Relaxed structures: amorphous Si84Ca16 oxynitride with 18% N

A learned potential made each cell by melting and quenching, and DFT then relaxed it at 0 K.

A cell of the glass, with its volume free (Ca6N12O52Si32), relaxed in r2SCAN+rVV10:
102
Lattice="11.214 0 0 0 11.214 0 0 0 11.214" pbc="T T T"
Si 3.33 1.089 0.039
N 0.174 1.547 0.053
O 10.226 6.332 0.313
Si 9.821 4.789 0.405
O 2.892 2.607 0.493
O 9.665 9.892 0.549
Si 0.237 7.309 0.621
O 8.253 4.561 0.663
O 6.443 6.328 0.758
O 1.656 6.538 0.76
N 2.958 8.898 0.934
Si 3.096 7.274 1.039
O 3.245 0.161 1.397
O 10.635 4.074 1.582
Si 0.399 1.233 1.709
Si 7.344 5.375 1.789
N 0.734 10.751 1.758
Si 10.552 9.742 1.929
Si 2.315 10.053 1.901
O 11.115 8.205 1.959
Si 2.817 2.954 2.096
O 6.673 1.759 2.285
O 2.475 4.474 2.494
O 3.679 6.736 2.528
N 10.256 1.714 2.597
O 1.629 1.944 2.583
N 6.095 4.563 2.604
N 8.098 6.529 2.712
O 4.189 2.556 2.838
Si 5.763 3.016 2.922
Si 10.163 3.411 3
N 9.8 10.224 3.375
Si 2.771 5.724 3.486
O 2.237 9.453 3.531
Si 6.919 1.086 3.743
O 8.782 3.72 3.674
Ca 5.805 6.616 3.781
Si 9.876 0.672 3.865
O 0.165 4.047 3.926
O 6.137 10.871 3.879
N 1.361 6.624 3.958
Si 8.551 6.612 4.293
O 8.375 1.008 4.406
O 6.144 2.379 4.53
Si 1.587 8.269 4.553
Si 0.216 5.482 4.678
O 8.683 8.189 4.728
Si 9.808 9.286 4.814
Ca 2.03 0.703 4.876
O 9.982 6.066 4.908
O 10.997 0.814 5
N 3.495 5.218 4.973
O 0.136 8.797 5.099
O 7.367 6.055 5.232
Si 5.407 10.638 5.327
O 4.149 0.36 5.502
O 5.043 9.078 5.627
O 2.456 2.697 5.657
Ca 7.829 3.9 5.658
O 2.615 8.213 5.841
Si 2.288 4.224 6.002
O 0.884 5.011 6.1
O 9.269 10.179 6.121
O 6.619 11.115 6.349
Ca 4.687 2.396 6.468
Si 4.306 5.421 6.511
Si 3.98 8.435 6.724
N 5.762 4.612 6.858
Si 7.898 10.393 7.029
Ca 10.643 0.735 7.108
O 1.721 0.135 7.233
N 4.708 6.953 7.224
O 8.778 2.583 7.296
O 3.156 4.548 7.346
O 7.349 9.009 7.601
Si 6.106 5.882 7.91
O 3.596 9.527 7.976
O 8.493 0.177 8.158
O 4.258 0.895 8.181
O 7.576 6.578 8.177
Si 2.945 11.102 8.198
Si 8.16 1.773 8.507
O 6.546 1.911 8.718
O 0.196 1.852 8.923
Si 7.608 8.063 8.87
Si 5.507 0.806 9.311
O 5.672 5.455 9.451
O 8.987 8.597 9.539
O 5.985 10.544 9.489
O 10.936 10.586 9.493
N 2.423 0.252 9.92
Si 0.741 0.6 9.939
O 8.931 1.974 9.93
O 6.331 7.929 9.933
Si 10.454 2.489 10.148
O 10.386 4.083 10.256
Ca 4.415 9.261 10.306
Si 10.196 9.358 10.311
Si 5.684 6.537 10.63
O 0.219 8.336 10.567
O 4.827 1.287 10.711
O 4.141 6.932 11.014

A cell of the glass, with its volume free (Ca6N10O51Si30), relaxed in r2SCAN+rVV10:
97
Lattice="11.0915 0 0 0 11.0915 0 0 0 11.0915" pbc="T T T"
Si 10.151 6.596 0.131
O 0.693 6.482 0.158
Ca 8.326 9.714 0.324
O 10.54 10.656 0.319
Si 0.319 2.754 0.435
Si 1.806 5.312 0.383
O 5.91 0.556 0.678
Si 4.735 5.341 0.688
O 3.871 10.236 0.897
O 7.753 2.267 1.124
Ca 7.069 6.79 1.204
Si 2.448 9.62 1.294
O 4.861 3.829 1.366
N 0.951 2.205 1.782
O 9.637 6.585 1.753
Si 6.69 1.291 1.862
Si 10.803 10.319 1.924
N 2.03 5.377 2.044
O 4.977 6.319 1.954
O 2.822 8.192 1.997
O 9.916 8.986 2.129
N 1.37 10.535 2.28
O 7.613 0.135 2.546
Si 2.175 6.937 2.764
Si 0.817 1.032 2.928
Si 5.084 3.522 2.943
Si 10.227 7.567 2.934
N 10.251 0.387 3.035
O 5.725 1.99 2.962
O 0.706 7.452 3.165
O 7.152 7.954 3.254
Si 2.452 4.667 3.517
O 3.565 3.503 3.605
Si 8.715 0.283 3.77
O 5.93 4.354 4.019
O 2.944 6.22 4.071
O 1.16 4.175 4.324
Ca 5.404 6.586 4.295
O 1.354 1.474 4.379
N 9.563 7.663 4.472
Si 8.021 8.457 4.499
O 8.374 10.052 4.649
O 8.363 1.59 4.679
Si 0.971 2.826 5.202
O 10.522 2.818 5.61
Ca 5.845 2.764 5.9
O 7.259 8.004 5.874
Si 9.108 2.186 6.041
O 9.576 5.521 5.99
Si 10.159 7.039 5.962
O 0.678 6.913 6.076
O 2.021 2.899 6.397
O 8.067 3.443 6.456
O 4.796 6.821 6.482
O 4.555 9.518 6.97
Si 8.647 4.856 7.139
O 5.778 0.778 7.162
O 9.22 1.115 7.168
O 4.385 3.787 7.283
N 9.481 7.915 7.337
Si 7.781 7.538 7.381
Si 4.187 7.977 7.359
Si 2.8 3.743 7.528
Si 1.507 6.714 7.466
O 2.589 7.899 7.515
O 2.181 5.252 7.656
N 7.482 5.916 7.696
Si 4.684 10.9 7.831
O 3.21 0.489 8.007
Ca 7.749 11.004 8.024
O 9.726 4.339 8.287
O 7.131 8.686 8.418
Ca 5.4 5.421 8.564
O 0.476 7.009 8.672
O 2.443 2.9 8.881
O 4.791 7.716 8.92
Si 10.351 8.094 8.852
O 10.983 9.644 8.933
Si 2.634 1.355 9.253
N 5.21 10.355 9.44
Si 5.886 8.76 9.547
O 7.84 3.189 9.746
O 1.229 0.706 9.8
Si 9.307 3.957 9.787
O 8.159 0.48 10.181
Si 0.564 10.36 10.209
N 9.568 7.881 10.338
O 3.726 1.267 10.45
Si 8.378 1.957 10.728
N 10 2.601 10.654
O 5.93 5.544 10.736
O 9.404 5.215 10.78
Si 4.675 0.032 10.898
O 1.101 3.989 10.868
O 3.317 5.479 10.88
O 6.482 8.54 10.999
O 1.653 9.401 10.957

A cell of the glass, with its volume free (Ca6N12O52Si32), relaxed in r2SCAN+rVV10:
102
Lattice="11.0179 0 0 0 11.0179 0 0 0 11.0179" pbc="T T T"
Si 10.493 4.856 0.108
O 5.088 9.016 0.092
Si 6.966 0.116 0.17
N 3.62 0.279 0.164
N 8.049 1.417 0.162
O 7.61 9.623 0.265
Si 3.164 1.974 0.451
O 1.523 1.838 0.672
N 6.837 6.959 0.846
Ca 1.424 10.233 0.76
O 9.277 5.573 0.973
N 0.716 4.375 1.359
O 1.241 6.984 1.381
O 5.995 0.253 1.519
O 10.042 2.397 1.601
Si 4.406 0.308 1.721
Si 8.164 6.514 1.695
Si 8.544 1.851 1.756
Si 0.598 2.704 1.777
O 3.795 1.82 2.055
O 7.484 3.092 2.08
Si 1.141 5.706 2.409
O 9.169 7.674 2.476
O 0.239 10.587 2.538
O 3.654 10.169 2.564
O 8.348 0.82 2.905
O 7.578 5.88 3.141
O 2.612 5.646 3.239
N 1.052 2.216 3.339
O 5.554 4.229 3.351
Si 6.698 3.019 3.476
Ca 8.932 9.889 3.464
N 10.996 5.816 3.608
O 4.938 6.795 3.571
Si 0.727 0.584 3.695
Si 6.107 5.732 3.827
Si 9.976 7.044 3.764
O 5.766 1.751 3.879
Ca 3.179 3.29 3.918
Si 3.277 9.847 4.14
Si 3.428 6.747 4.267
N 2.799 8.283 4.434
O 1.97 10.822 4.504
O 7.79 3.43 4.652
O 10.501 0.442 4.801
Ca 10.669 3.764 4.884
O 7.372 9.747 4.938
O 4.503 10.6 4.938
N 9.813 7.94 5.132
Si 5.265 0.969 5.22
O 1.689 4.081 5.467
N 6.367 5.56 5.513
O 4.14 2.052 5.811
Si 7.678 4.557 5.839
O 9.066 5.422 5.838
N 3.689 5.817 5.779
Ca 0.912 8.975 5.807
O 6.487 0.866 6.237
Si 7.408 10.518 6.302
Si 10.202 0.773 6.366
Si 9.286 6.997 6.436
Si 2.456 4.906 6.588
O 10.21 2.35 6.681
Si 5.164 6.02 6.654
O 8.922 10.938 6.771
O 0.518 0.136 7.094
O 7.902 7.38 7.134
O 7.481 3.777 7.22
O 5.324 7.54 7.161
Si 3.818 2.363 7.411
O 3.129 3.788 7.566
O 1.67 5.881 7.597
O 10.364 6.972 7.642
O 1.792 8.582 7.638
O 6.782 9.728 7.573
Si 6.671 8.162 7.829
O 10.607 4.416 7.85
O 2.868 1.184 7.956
O 5.437 5.095 8.039
O 5.262 2.448 8.126
Si 1.335 0.81 8.342
Si 6.276 3.689 8.283
Si 0.245 5.812 8.36
Si 10.221 2.943 8.457
O 8.812 2.047 8.648
O 0.554 2.086 8.881
Si 2.227 9.196 8.98
O 3.796 9.659 8.954
O 6.687 7.882 9.401
O 1.422 10.618 9.427
O 6.933 3.605 9.779
O 5.964 0.124 9.886
Si 8.343 2.696 10.067
N 0.387 5.939 10.066
N 9.76 3.647 10.169
Si 4.603 10.288 10.186
O 1.801 8.378 10.347
O 3.176 6.164 10.681
O 3.831 3.185 10.753
Ca 4.991 5.13 10.825
Si 1.741 6.776 10.825
Si 6.592 8.319 10.971

A cell of the glass, with its volume free (Ca6N12O52Si32), relaxed in r2SCAN+rVV10:
102
Lattice="11.3041 0 0 0 11.3041 0 0 0 11.3041" pbc="T T T"
N 9.685 9.471 0.118
Si 5.938 1.707 0.273
O 2.367 1.979 0.288
O 4.32 8.456 0.304
O 7.302 2.451 0.69
Si 10.805 4.648 0.661
Si 3.288 0.8 0.931
O 2.754 4.488 0.909
O 8.175 7.115 1.022
N 9.631 3.49 1.174
O 9.197 0.536 1.451
N 4.845 1.22 1.501
O 2.067 7.463 1.545
Si 3.754 7.635 1.581
Si 9.681 10.264 1.566
O 0.18 5.542 1.829
O 4.421 6.16 1.78
O 0.138 1.784 1.868
Si 9.8 1.969 2.096
N 2.423 0.094 2.193
Si 3.539 4.832 2.278
O 11.18 10.436 2.348
Si 0.8 0.468 2.469
Si 8.17 7.797 2.518
O 6.666 8.429 2.621
O 9.082 9.167 2.646
Si 1.243 6.467 2.66
Si 4.996 2.129 3.002
O 4.125 8.409 2.956
N 4.36 3.68 3.066
O 2.378 5.492 3.276
N 6.567 2.292 3.423
O 8.486 6.714 3.647
N 9.48 1.977 3.723
Si 5.546 8.522 3.739
O 0.446 7.267 3.783
Si 2.743 0.143 3.898
O 1.099 0.702 4.108
O 3.957 1.23 4.084
Ca 6.303 4.602 4.086
Si 7.896 2.032 4.327
Ca 0.546 9.367 4.517
O 5.46 9.859 4.659
N 2.744 10.09 4.843
O 5.845 7.321 4.855
Ca 10.036 6.522 5.205
Ca 11.132 2.429 5.336
O 7.984 3.422 5.284
O 7.585 0.851 5.44
Si 4.16 9.907 5.683
Ca 3.887 2.3 6.129
O 5.433 3.827 6.082
O 10.582 8.537 6.201
O 10.114 4.404 6.346
Si 5.663 7.562 6.482
O 4.384 8.567 6.618
O 1.628 1.73 6.667
Si 8.725 3.668 6.715
O 4.286 11.2 6.676
Si 8.128 0.632 6.918
O 9.017 10.583 6.899
O 5.392 6.14 7.112
O 0.265 10.783 7.157
O 6.992 8.077 7.316
Si 10.319 9.696 7.262
N 9.1 2.034 7.377
Si 5.952 4.638 7.351
O 7.604 4.562 7.518
Si 1.058 0.763 7.784
O 6.923 0.454 7.995
Si 4.101 0.203 8.262
N 4.301 1.799 8.378
O 2.357 11.254 8.617
O 0.101 1.578 8.833
O 5.278 4.279 8.753
O 10.177 9.165 8.811
Si 9.768 1.717 8.973
Si 7.077 8.077 8.968
N 4.949 10.282 9.139
Si 6.542 10.906 9.331
Si 4.37 3.105 9.369
O 9.299 0.279 9.549
O 5.55 7.751 9.49
N 7.59 9.595 9.523
O 8.113 6.999 9.613
O 2.837 8.854 9.619
O 2.875 3.72 9.688
O 9.132 2.847 9.936
Si 9.224 9.988 9.932
Si 4.451 8.828 9.999
Si 2.23 10.332 10.068
O 0.795 10.229 10.612
O 6.489 0.508 10.654
O 5.068 2.801 10.787
Ca 0.182 8.162 10.928
O 0.59 3.942 10.996
O 7.72 4.824 11.004
O 10.093 5.862 11.034
Si 8.472 6.252 11.009
O 3.342 11.031 11.012
Si 2.148 3.505 11.113
Si 8.396 3.381 11.302

A cell of the glass, with its volume free (Ca6N12O54Si33), relaxed in r2SCAN+rVV10:
105
Lattice="11.3303 0 0 0 11.3303 0 0 0 11.3303" pbc="T T T"
Si 1.667 7.577 0.292
O 1.794 9.178 0.301
Si 0.48 10.122 0.263
O 10.554 5.023 0.63
Si 0.501 1.701 0.755
O 5.343 6.545 0.803
Si 2.478 4.042 0.932
O 1.806 2.592 1.038
O 6.424 10.342 0.96
O 7.782 2.212 1.188
O 0.371 7.239 1.223
O 2.977 7.185 1.152
O 10.711 10.127 1.443
O 3.958 4.093 1.557
Ca 9.396 7.929 1.667
O 1.539 5.012 1.786
Si 0.076 5.719 1.851
Si 4.314 7.396 2.005
O 6.385 4.282 2.072
Si 5.075 5.138 2.053
Ca 9.006 0.096 2.21
O 11.004 1.648 2.155
O 4.801 8.885 2.207
Si 7.545 3.255 2.447
Si 5.731 10.217 2.452
O 8.874 4.069 2.676
O 4.909 0.093 3.035
N 4.626 6.263 3.185
N 7.987 6.812 3.163
N 10.67 5.963 3.307
O 7.203 10.009 3.281
Si 9.01 5.556 3.455
O 7.062 2.346 3.668
Si 11.177 1.517 3.811
O 10.15 0.304 4.116
O 1.329 1.106 4.264
O 10.621 2.86 4.582
Ca 3.579 0.821 4.654
Ca 6.304 7.09 4.655
O 8.814 4.883 5.033
O 5.506 9.201 5.021
Si 6.861 10.006 4.953
Si 6.813 1.967 5.22
N 7.152 0.285 5.4
Ca 0.414 10.61 5.519
Si 9.527 3.513 5.599
Ca 10.78 6.501 5.737
N 5.322 2.446 5.876
O 7.933 9.124 5.886
O 10.53 8.7 6.019
N 8.368 2.337 6.114
O 2.543 10.933 6.339
Si 8.4 0.656 6.515
O 10.448 4.3 6.733
O 9.672 10.974 6.671
Si 9.285 9.322 6.797
Si 5.268 3.114 7.386
O 6.331 4.369 7.526
O 5.318 6.839 7.497
O 4.909 11.048 7.523
O 3.537 8.856 7.646
Si 3.37 10.455 7.609
O 0.157 6.826 7.791
O 7.648 0.242 7.92
O 2.822 6.395 8.006
Si 6.4 5.826 8.213
O 7.826 6.595 8.184
Si 10.883 4.055 8.281
Si 3.983 7.46 8.252
Si 6.14 0.226 8.403
O 10.56 2.464 8.402
N 9.006 8.995 8.502
O 5.831 1.866 8.585
N 4.008 3.364 8.595
N 1.164 4.515 8.566
Si 1.323 6.261 8.665
O 2.681 10.914 9.032
Si 2.394 3.591 9.218
O 10.051 0.212 9.298
O 1.779 2.085 9.388
O 9.925 4.746 9.358
Si 8.308 7.636 9.411
Si 9.915 1.752 9.688
Si 9.669 10.036 9.692
Si 4.826 2.443 9.846
O 5.996 5.694 9.78
O 6.103 10.888 9.849
O 8.337 2.094 9.935
O 4.262 7.611 9.866
Si 2.384 0.752 10.111
O 1.493 6.834 10.202
N 6.809 8.253 10.29
O 11.043 9.473 10.29
O 3.893 1.338 10.561
Si 5.622 7.058 10.573
O 2.748 4.264 10.677
N 9.158 6.997 10.683
O 5.959 3.007 10.821
Si 9.473 5.377 10.792
Si 6.902 9.876 10.832
O 8.519 10.186 10.884
O 10.666 2.196 11.056
Si 7.576 2.97 11.056
O 8.142 4.455 11.144
N 1.224 0.329 11.327

A cell of the glass, with its volume free (Ca6N10O51Si30), relaxed in r2SCAN+rVV10:
97
Lattice="10.7944 0 0 0 10.7944 0 0 0 10.7944" pbc="T T T"
O 10.639 7.008 0
O 9.295 4.807 0.091
Si 0.543 8.434 0.139
Si 3.597 8.77 0.091
O 3.964 3.835 0.161
O 6.88 8.585 0.309
O 2.097 8.274 0.493
O 10.22 1.968 0.574
N 1.46 4.939 0.58
Si 0.991 1.938 0.972
N 6.092 2.912 1.139
Ca 5.402 5.358 1.315
O 10.561 9.094 1.405
Ca 8.176 10.001 1.353
O 4.442 8.936 1.463
O 1.355 0.399 1.554
O 5.168 0.549 2.071
N 1.545 2.889 2.251
Si 1.846 4.542 2.254
Si 5.935 1.987 2.505
O 6.931 6.096 2.547
Si 0.359 10.188 2.473
O 3.385 5.154 2.622
Si 4.997 9.839 2.64
O 9.87 0.153 2.955
Ca 2.797 1.187 3.208
O 7.221 1.65 3.341
O 6.412 9.347 3.333
O 3.37 7.653 3.431
O 4.7 2.553 3.592
N 1.246 5.529 3.566
O 1.338 9.485 3.572
O 9.151 5.21 3.822
O 3.836 10.001 3.758
Si 7.697 6.039 3.884
Si 2.935 6.162 3.944
Ca 9.216 1.973 4.02
Si 2.678 8.887 4.338
Si 10.639 5.21 4.478
O 7.943 7.56 4.561
Si 7.199 9.019 4.72
O 0.094 3.689 5.13
O 6.864 5.371 5.141
O 4.123 5.793 5.097
O 8.349 10.043 5.136
Si 4.272 2.655 5.166
O 2.766 3.369 5.203
O 2.054 7.401 5.223
N 1.422 1.105 5.384
Si 1.318 2.715 5.666
O 10.421 6.366 5.666
O 4.086 1.154 5.752
Si 5.415 5.166 5.912
O 2.828 9.58 5.91
O 5.269 3.547 6.021
O 6.181 8.927 6.033
O 9.226 1.547 6.144
Si 2.672 0.392 6.256
Si 0.989 6.936 6.342
Si 8.868 0.072 6.5
O 1.699 5.563 6.861
Ca 7.942 6.838 6.932
O 10.082 9.976 7.138
O 1.221 2.98 7.429
N 5.583 5.854 7.427
O 1.007 8.023 7.503
Si 6.359 9.653 7.545
O 7.542 10.705 7.488
Ca 3.931 7.583 7.601
N 2.608 0.725 7.986
Si 1.283 4.56 8.041
O 4.92 10.242 8.018
O 9.337 7.681 8.235
Si 10.444 8.783 8.166
O 7.987 4.991 8.369
O 6.6 8.317 8.431
Si 1.373 1.654 8.702
Si 6.351 5.149 8.744
O 10.694 1.108 8.904
O 2.616 4.592 8.938
Si 3.952 0.328 9.022
N 10.722 4.831 8.96
O 8.763 2.72 9.295
O 5.909 3.718 9.29
Si 9.101 4.273 9.328
O 0.281 9.284 9.588
O 4.747 1.542 9.703
N 4.405 7.771 9.846
Si 9.47 1.421 9.989
O 6.436 6.168 10.026
Si 6.106 7.816 9.98
N 1.809 2.338 10.224
O 3.358 10.25 10.228
O 8.536 0.221 10.305
Si 2.469 3.915 10.411
Si 5.275 2.85 10.513
Si 0.001 5.443 10.626
